Relaxed structures from a DFT study of the etch step (*O)2SiF2 + H(g) → (*O)SiHF2 + *O• (H• breaking the Si-O back bond, from the Si side; once the site has reacted with 1 HF) on α-cristobalite SiO2(101) with 4.9 F per nm²

They can include metastable forms and reference structures, such as a clean host or a free molecule. Learned potentials proposed many of the starting structures, and made any amorphous part.

A slab (F9H10O56Si32, net moment 1 μB), relaxed in r2SCAN+rVV10 with the first 40 atoms held:
107
Lattice="12.8567 0 0 -2.0524 12.6918 0 0 0 22.5" pbc="T T F"
H 7.08 2.814 6
H 3.353 5.987 6
H -0.375 9.16 6
H 8.755 12.333 6
H 1.73 0.184 6.474
H 10.859 3.357 6.474
H 7.132 6.53 6.474
H 3.405 9.703 6.474
O 5.86 1.102 7.332
O 2.133 4.275 7.332
O 11.262 7.448 7.332
O 7.535 10.621 7.332
Si 6.589 2.542 7.355
Si 2.862 5.715 7.355
Si -0.866 8.888 7.355
Si 8.264 12.061 7.355
Si 2.254 0.295 7.843
O 9.267 0.518 7.774
Si 11.383 3.467 7.843
O 5.539 3.691 7.774
Si 7.656 6.64 7.843
O 1.812 6.864 7.774
Si 3.929 9.813 7.843
O 10.941 10.037 7.774
O 0 2.816 7.898
O 9.129 5.989 7.898
O 5.402 9.162 7.898
O 1.675 12.335 7.898
Si 5.232 0.017 8.345
O 2.383 1.84 8.29
Si 1.505 3.19 8.345
O 11.512 5.013 8.29
Si 10.634 6.363 8.345
O 7.785 8.186 8.29
Si 6.907 9.536 8.345
O 4.058 11.358 8.29
O 7.806 2.577 8.414
O 4.078 5.75 8.414
O 0.351 8.923 8.414
O 9.481 12.096 8.414
Si 9.102 1.717 8.847
Si 5.377 4.894 8.845
Si 1.649 8.066 8.846
Si 10.78 11.238 8.846
O 10.406 2.669 8.867
O 6.68 5.847 8.863
O 2.952 9.021 8.862
O -0.773 12.193 8.862
O 5.286 0.626 9.844
O 1.518 3.831 9.828
O 10.646 7.01 9.827
O 6.983 10.143 9.83
O 8.876 1.104 10.332
O 5.18 4.305 10.331
O 1.446 7.486 10.335
O 10.589 10.659 10.337
H 5.392 11.926 10.869
Si 4.653 0.495 11.327
O 0.084 2.23 11.312
Si 0.892 3.63 11.301
O 9.185 5.455 11.328
Si 10.025 6.837 11.306
Si 6.311 9.978 11.293
O 5.541 8.562 11.394
O 1.869 11.757 11.431
O 5.231 11.175 11.452
O 3.577 1.68 11.571
O -0.112 4.844 11.646
O 9.041 8.067 11.652
Si 9.451 1.389 11.828
Si 5.724 4.512 11.84
Si 2.004 7.695 11.84
Si -1.711 10.896 11.839
O 10.893 0.69 11.985
O 7.185 3.84 11.993
O 3.463 7.022 11.975
O -0.243 10.247 11.988
O 9.637 2.976 12.068
O 5.876 6.077 12.204
O 2.154 9.258 12.206
O -1.578 12.469 12.177
Si 12.417 1.09 12.321
Si 8.707 4.269 12.303
O 5.813 0.702 12.415
O 2.071 3.643 12.403
O 11.216 6.826 12.394
Si 4.979 7.405 12.359
O 7.488 10.051 12.397
Si 1.282 10.596 12.378
Si 3.406 2.803 12.728
O 4.682 3.777 12.822
Si -0.309 5.997 12.762
O 0.969 6.97 12.838
Si 8.821 9.222 12.765
O 10.108 10.188 12.846
O 8.426 0.747 12.878
Si 6.965 0.583 13.521
F 12.529 1.639 13.789
F 8.851 4.751 13.79
F 5.058 7.905 13.844
F 1.359 11.087 13.868
F 3.243 2.093 14.117
F -0.499 5.338 14.17
F 8.631 8.559 14.171
F 4.82 11.919 14.292
F 6.753 1.744 14.555
H 9.889 2.215 14.95

A slab (F9H10O56Si32, net moment 1 μB), relaxed in r2SCAN+rVV10 with the first 40 atoms held:
107
Lattice="12.8567 0 0 -2.0524 12.6918 0 0 0 22.5" pbc="T T F"
H 7.08 2.814 6
H 3.353 5.987 6
H -0.375 9.16 6
H 8.755 12.333 6
H 1.73 0.184 6.474
H 10.859 3.357 6.474
H 7.132 6.53 6.474
H 3.405 9.703 6.474
O 5.86 1.102 7.332
O 2.133 4.275 7.332
O 11.262 7.448 7.332
O 7.535 10.621 7.332
Si 6.589 2.542 7.355
Si 2.862 5.715 7.355
Si -0.866 8.888 7.355
Si 8.264 12.061 7.355
Si 2.254 0.295 7.843
O 9.267 0.518 7.774
Si 11.383 3.467 7.843
O 5.539 3.691 7.774
Si 7.656 6.64 7.843
O 1.812 6.864 7.774
Si 3.929 9.813 7.843
O 10.941 10.037 7.774
O 0 2.816 7.898
O 9.129 5.989 7.898
O 5.402 9.162 7.898
O 1.675 12.335 7.898
Si 5.232 0.017 8.345
O 2.383 1.84 8.29
Si 1.505 3.19 8.345
O 11.512 5.013 8.29
Si 10.634 6.363 8.345
O 7.785 8.186 8.29
Si 6.907 9.536 8.345
O 4.058 11.358 8.29
O 7.806 2.577 8.414
O 4.078 5.75 8.414
O 0.351 8.923 8.414
O 9.481 12.096 8.414
Si 9.102 1.717 8.846
Si 5.377 4.894 8.845
Si 1.649 8.066 8.846
Si 10.78 11.238 8.846
O 10.406 2.67 8.868
O 6.68 5.847 8.864
O 2.952 9.021 8.862
O -0.773 12.193 8.863
O 5.287 0.624 9.845
O 1.517 3.83 9.829
O 10.646 7.008 9.827
O 6.983 10.143 9.83
O 8.875 1.108 10.331
O 5.179 4.304 10.33
O 1.446 7.485 10.334
O 10.589 10.66 10.337
H 5.384 11.914 10.874
Si 4.655 0.489 11.328
O 0.094 2.221 11.314
Si 0.896 3.624 11.303
O 9.198 5.442 11.33
Si 10.029 6.83 11.308
Si 6.315 9.972 11.293
O 5.551 8.552 11.391
O 1.873 11.749 11.428
O 5.23 11.162 11.459
O 3.578 1.671 11.576
O -0.112 4.833 11.652
O 9.04 8.054 11.657
Si 9.453 1.382 11.827
Si 5.728 4.506 11.839
Si 2.008 7.689 11.838
Si -1.709 10.889 11.84
O 10.896 0.682 11.974
O 7.19 3.833 11.983
O 3.468 7.017 11.968
O -0.239 10.241 11.983
O 9.641 2.966 12.088
O 5.88 6.069 12.209
O 2.157 9.252 12.21
O -1.576 12.461 12.186
Si 12.418 1.082 12.32
Si 8.71 4.261 12.305
O 5.815 0.692 12.417
O 2.078 3.64 12.402
O 11.224 6.824 12.393
Si 4.984 7.398 12.356
O 7.493 10.046 12.397
Si 1.284 10.59 12.376
Si 3.41 2.798 12.73
O 4.69 3.767 12.821
Si -0.305 5.991 12.764
O 0.977 6.96 12.837
Si 8.824 9.214 12.767
O 10.113 10.176 12.845
O 8.429 0.732 12.873
Si 6.97 0.578 13.52
F 12.516 1.633 13.789
F 8.84 4.75 13.791
F 5.057 7.902 13.841
F 1.357 11.083 13.865
F 3.244 2.092 14.12
F -0.496 5.338 14.175
F 8.631 8.556 14.176
F 4.823 11.921 14.303
F 6.764 1.747 14.546
H 9.953 1.128 15.252

A slab (F9H10O56Si32, net moment 1 μB), relaxed in r2SCAN+rVV10 with the first 40 atoms held:
107
Lattice="12.8567 0 0 -2.0524 12.6918 0 0 0 22.5" pbc="T T F"
H 7.08 2.814 6
H 3.353 5.987 6
H -0.375 9.16 6
H 8.755 12.333 6
H 1.73 0.184 6.474
H 10.859 3.357 6.474
H 7.132 6.53 6.474
H 3.405 9.703 6.474
O 5.86 1.102 7.332
O 2.133 4.275 7.332
O 11.262 7.448 7.332
O 7.535 10.621 7.332
Si 6.589 2.542 7.355
Si 2.862 5.715 7.355
Si -0.866 8.888 7.355
Si 8.264 12.061 7.355
Si 2.254 0.295 7.843
O 9.267 0.518 7.774
Si 11.383 3.467 7.843
O 5.539 3.691 7.774
Si 7.656 6.64 7.843
O 1.812 6.864 7.774
Si 3.929 9.813 7.843
O 10.941 10.037 7.774
O 0 2.816 7.898
O 9.129 5.989 7.898
O 5.402 9.162 7.898
O 1.675 12.335 7.898
Si 5.232 0.017 8.345
O 2.383 1.84 8.29
Si 1.505 3.19 8.345
O 11.512 5.013 8.29
Si 10.634 6.363 8.345
O 7.785 8.186 8.29
Si 6.907 9.536 8.345
O 4.058 11.358 8.29
O 7.806 2.577 8.414
O 4.078 5.75 8.414
O 0.351 8.923 8.414
O 9.481 12.096 8.414
Si 9.098 1.716 8.845
Si 5.376 4.891 8.845
Si 1.649 8.064 8.845
Si 10.78 11.239 8.845
O 10.406 2.669 8.869
O 6.679 5.849 8.866
O 2.955 9.018 8.865
O -0.776 12.195 8.865
O 5.262 0.654 9.825
O 1.546 3.842 9.823
O 10.655 6.984 9.838
O 6.964 10.163 9.836
O 8.87 1.105 10.325
O 5.181 4.3 10.332
O 1.454 7.47 10.331
O 10.59 10.643 10.331
Si 4.729 0.433 11.337
Si 1.036 3.577 11.329
O 9.444 5.23 11.347
Si 10.132 6.691 11.337
O 5.631 8.46 11.316
Si 6.424 9.864 11.321
O 0.362 2.112 11.352
O 1.965 11.666 11.359
O 11.078 0.642 11.694
O 3.636 1.575 11.696
O -0.04 4.707 11.741
Si 9.575 1.22 11.767
Si 5.812 4.449 11.814
Si 2.072 7.634 11.817
O 9.066 7.827 11.769
Si -1.625 10.782 11.81
O 5.279 10.951 11.801
O 7.286 3.803 11.859
O 3.538 6.956 11.886
O -0.147 10.141 11.85
O 5.953 6.011 12.223
O 2.246 9.188 12.215
O -1.489 12.331 12.25
Si 12.542 0.983 12.27
O 9.641 2.754 12.264
Si 8.792 4.12 12.318
Si 5.04 7.325 12.312
Si 1.352 10.526 12.307
H 6.652 0.034 12.374
O 5.892 0.625 12.43
O 2.257 3.676 12.376
O 11.355 6.769 12.384
O 7.642 9.923 12.368
O 8.742 0.289 12.807
Si 3.526 2.765 12.782
O 4.844 3.684 12.844
Si -0.2 5.916 12.802
O 1.094 6.87 12.841
Si 8.945 9.065 12.802
O 10.264 9.977 12.815
F 12.435 1.524 13.742
F 8.821 4.675 13.788
F 5.089 7.899 13.774
F 1.345 11.034 13.794
F 3.285 2.169 14.211
F -0.41 5.331 14.239
F 8.709 8.522 14.252
Si 6.894 12.45 14.335
F 8.362 11.886 14.473
H 5.904 11.434 14.663
F 8.832 0.994 15.299

A slab (F9H10O56Si32, net moment 1 μB), relaxed in r2SCAN+rVV10 with the first 40 atoms held:
107
Lattice="12.8567 0 0 -2.0524 12.6918 0 0 0 22.5" pbc="T T F"
H 7.08 2.814 6
H 3.353 5.987 6
H -0.375 9.16 6
H 8.755 12.333 6
H 1.73 0.184 6.474
H 10.859 3.357 6.474
H 7.132 6.53 6.474
H 3.405 9.703 6.474
O 5.86 1.102 7.332
O 2.133 4.275 7.332
O 11.262 7.448 7.332
O 7.535 10.621 7.332
Si 6.589 2.542 7.355
Si 2.862 5.715 7.355
Si -0.866 8.888 7.355
Si 8.264 12.061 7.355
Si 2.254 0.295 7.843
O 9.267 0.518 7.774
Si 11.383 3.467 7.843
O 5.539 3.691 7.774
Si 7.656 6.64 7.843
O 1.812 6.864 7.774
Si 3.929 9.813 7.843
O 10.941 10.037 7.774
O 0 2.816 7.898
O 9.129 5.989 7.898
O 5.402 9.162 7.898
O 1.675 12.335 7.898
Si 5.232 0.017 8.345
O 2.383 1.84 8.29
Si 1.505 3.19 8.345
O 11.512 5.013 8.29
Si 10.634 6.363 8.345
O 7.785 8.186 8.29
Si 6.907 9.536 8.345
O 4.058 11.358 8.29
O 7.806 2.577 8.414
O 4.078 5.75 8.414
O 0.351 8.923 8.414
O 9.481 12.096 8.414
Si 9.099 1.715 8.848
Si 5.376 4.89 8.847
Si 1.65 8.064 8.845
Si 10.779 11.238 8.844
O 10.406 2.67 8.867
O 6.679 5.849 8.866
O 2.956 9.016 8.865
O -0.777 12.195 8.865
O 5.252 0.649 9.828
O 1.543 3.844 9.822
O 10.664 7.004 9.829
O 6.967 10.149 9.843
O 8.883 1.111 10.332
O 5.179 4.301 10.334
O 1.453 7.468 10.33
O 10.58 10.641 10.329
Si 4.672 0.392 11.317
Si 1.022 3.594 11.327
O 9.372 5.302 11.315
Si 10.109 6.738 11.32
O 5.616 8.443 11.343
Si 6.386 9.86 11.314
O 1.842 11.657 11.276
O 0.32 2.141 11.351
O 11.052 0.645 11.743
O 3.628 1.576 11.682
O -0.042 4.739 11.728
O 9.066 7.903 11.727
O 5.169 10.916 11.665
Si 9.568 1.279 11.782
Si 5.803 4.437 11.822
Si 2.054 7.647 11.821
Si -1.661 10.8 11.816
O 7.281 3.8 11.867
O 3.513 6.961 11.918
O -0.208 10.107 11.901
O 9.69 2.839 12.199
O 5.93 5.997 12.244
O 2.221 9.208 12.199
O -1.486 12.355 12.218
Si 12.53 0.998 12.271
Si 8.784 4.167 12.295
Si 5.021 7.312 12.341
Si 1.302 10.529 12.285
O 5.818 0.446 12.444
O 2.242 3.67 12.377
O 11.318 6.777 12.386
O 7.575 9.944 12.391
H 4.361 12.373 12.456
Si 3.51 2.753 12.778
O 4.835 3.663 12.842
Si -0.227 5.938 12.795
O 1.058 6.904 12.844
Si 8.897 9.106 12.792
O 10.184 10.065 12.834
O 8.704 0.468 12.876
F 12.459 1.515 13.756
F 8.84 4.718 13.765
F 5.075 7.882 13.803
F 1.346 11.083 13.755
F 3.261 2.149 14.201
F -0.433 5.339 14.228
F 8.689 8.515 14.228
Si 8.262 0.624 14.429
F 7.536 2.01 14.61
F 5.207 12.147 14.739
H 9.407 0.551 15.335

A slab (F9H10O56Si32, net moment 1 μB), relaxed in r2SCAN+rVV10 with the first 40 atoms held:
107
Lattice="12.8567 0 0 -2.0524 12.6918 0 0 0 22.5" pbc="T T F"
H 7.08 2.814 6
H 3.353 5.987 6
H -0.375 9.16 6
H 8.755 12.333 6
H 1.73 0.184 6.474
H 10.859 3.357 6.474
H 7.132 6.53 6.474
H 3.405 9.703 6.474
O 5.86 1.102 7.332
O 2.133 4.275 7.332
O 11.262 7.448 7.332
O 7.535 10.621 7.332
Si 6.589 2.542 7.355
Si 2.862 5.715 7.355
Si -0.866 8.888 7.355
Si 8.264 12.061 7.355
Si 2.254 0.295 7.843
O 9.267 0.518 7.774
Si 11.383 3.467 7.843
O 5.539 3.691 7.774
Si 7.656 6.64 7.843
O 1.812 6.864 7.774
Si 3.929 9.813 7.843
O 10.941 10.037 7.774
O 0 2.816 7.898
O 9.129 5.989 7.898
O 5.402 9.162 7.898
O 1.675 12.335 7.898
Si 5.232 0.017 8.345
O 2.383 1.84 8.29
Si 1.505 3.19 8.345
O 11.512 5.013 8.29
Si 10.634 6.363 8.345
O 7.785 8.186 8.29
Si 6.907 9.536 8.345
O 4.058 11.358 8.29
O 7.806 2.577 8.414
O 4.078 5.75 8.414
O 0.351 8.923 8.414
O 9.481 12.096 8.414
Si 9.098 1.715 8.848
Si 5.376 4.891 8.846
Si 1.65 8.064 8.845
Si 10.78 11.238 8.845
O 10.405 2.67 8.868
O 6.679 5.849 8.866
O 2.956 9.016 8.864
O -0.776 12.196 8.864
O 5.259 0.647 9.83
O 1.543 3.848 9.82
O 10.654 7.003 9.831
O 6.98 10.15 9.839
O 8.875 1.108 10.332
O 5.179 4.3 10.333
O 1.456 7.469 10.332
O 10.587 10.645 10.332
Si 4.694 0.405 11.328
Si 1.03 3.598 11.327
O 9.377 5.304 11.334
Si 10.106 6.745 11.326
Si 6.385 9.865 11.305
O 1.877 11.664 11.31
O 0.346 2.139 11.359
O 5.626 8.447 11.358
O 5.178 10.951 11.594
O 11.073 0.653 11.708
O 3.63 1.578 11.682
O -0.041 4.737 11.732
O 9.059 7.905 11.74
Si 9.582 1.267 11.772
Si 5.806 4.438 11.818
Si 2.06 7.646 11.822
Si -1.651 10.799 11.819
O 7.282 3.795 11.864
O 3.52 6.96 11.914
O -0.191 10.118 11.896
O 9.686 2.825 12.193
O 5.937 5.996 12.24
O 2.229 9.204 12.206
O -1.48 12.353 12.228
Si 12.54 0.998 12.27
Si 8.787 4.155 12.293
Si 5.026 7.312 12.344
Si 1.317 10.53 12.299
O 2.255 3.686 12.371
O 11.325 6.786 12.381
O 7.577 9.964 12.38
H 4.471 12.526 12.439
O 5.839 0.517 12.452
Si 3.515 2.759 12.774
O 4.844 3.663 12.845
Si -0.225 5.941 12.794
O 1.065 6.9 12.844
Si 8.894 9.12 12.797
O 10.199 10.052 12.829
O 8.743 0.429 12.867
F 12.441 1.521 13.75
F 8.827 4.675 13.777
F 5.074 7.869 13.811
F 1.347 11.065 13.776
F 3.26 2.16 14.199
F -0.439 5.346 14.228
F 8.669 8.536 14.233
Si 6.822 12.54 14.373
F 5.74 11.41 14.529
F 8.25 11.889 14.546
H 8.678 0.882 15.384

A slab (F9H10O56Si32, net moment 1 μB), relaxed in r2SCAN+rVV10 with the first 40 atoms held:
107
Lattice="12.8567 0 0 -2.0524 12.6918 0 0 0 22.5" pbc="T T F"
H 7.08 2.814 6
H 3.353 5.987 6
H -0.375 9.16 6
H 8.755 12.333 6
H 1.73 0.184 6.474
H 10.859 3.357 6.474
H 7.132 6.53 6.474
H 3.405 9.703 6.474
O 5.86 1.102 7.332
O 2.133 4.275 7.332
O 11.262 7.448 7.332
O 7.535 10.621 7.332
Si 6.589 2.542 7.355
Si 2.862 5.715 7.355
Si -0.866 8.888 7.355
Si 8.264 12.061 7.355
Si 2.254 0.294 7.843
O 9.266 0.518 7.774
Si 11.383 3.467 7.843
O 5.539 3.691 7.774
Si 7.656 6.64 7.843
O 1.812 6.864 7.774
Si 3.929 9.813 7.843
O 10.942 10.037 7.774
O 0 2.816 7.898
O 9.129 5.989 7.898
O 5.402 9.162 7.898
O 1.675 12.335 7.898
Si 5.232 0.017 8.345
O 2.383 1.84 8.29
Si 1.505 3.19 8.345
O 11.512 5.013 8.29
Si 10.634 6.363 8.345
O 7.785 8.186 8.29
Si 6.907 9.536 8.345
O 4.058 11.358 8.29
O 7.806 2.577 8.414
O 4.078 5.75 8.414
O 0.351 8.923 8.414
O 9.48 12.096 8.414
Si 9.102 1.716 8.848
Si 5.376 4.892 8.846
Si 1.649 8.064 8.846
Si 10.778 11.238 8.845
O 10.407 2.671 8.867
O 6.681 5.844 8.865
O 2.952 9.019 8.865
O -0.775 12.195 8.865
O 5.254 0.636 9.841
O 1.544 3.838 9.825
O 10.667 7.009 9.826
O 6.949 10.166 9.827
O 8.899 1.13 10.342
O 5.171 4.299 10.332
O 1.446 7.468 10.331
O 10.584 10.646 10.332
Si 4.674 0.354 11.316
O 0.301 2.127 11.329
Si 1.007 3.577 11.322
O 9.363 5.321 11.312
Si 10.105 6.755 11.316
O 5.592 8.488 11.292
Si 6.326 9.93 11.303
O 1.85 11.633 11.291
O -0.054 4.719 11.732
O 9.064 7.92 11.715
O 5.234 11.063 11.667
O 11.028 0.66 11.822
Si 9.557 1.316 11.802
O 3.691 1.553 11.775
Si 5.799 4.478 11.813
Si 2.053 7.631 11.822
Si -1.68 10.803 11.828
O 7.269 3.82 11.866
O 3.518 6.962 11.902
O -0.222 10.117 11.926
H 5.596 11.882 12.041
O 9.677 2.871 12.22
O 5.939 6.038 12.203
O 2.196 9.187 12.225
O -1.501 12.359 12.228
Si 12.526 1.008 12.296
Si 8.769 4.2 12.3
Si 5.029 7.362 12.292
Si 1.293 10.511 12.31
O 2.23 3.634 12.373
O 11.321 6.78 12.376
O 7.543 9.959 12.372
O 5.825 0.448 12.486
Si 3.523 2.785 12.817
O 4.829 3.715 12.847
Si -0.236 5.927 12.793
O 1.065 6.869 12.839
Si 8.857 9.122 12.776
O 10.153 10.076 12.833
O 8.625 0.516 12.861
F 12.523 1.559 13.767
F 8.813 4.759 13.767
F 5.084 7.917 13.762
F 1.348 11.088 13.77
F -0.455 5.333 14.225
F 8.648 8.522 14.209
F 3.293 2.213 14.256
Si 8.075 0.723 14.382
F 7.331 2.11 14.464
H 5.179 12.301 14.788
F 9.335 0.829 15.322
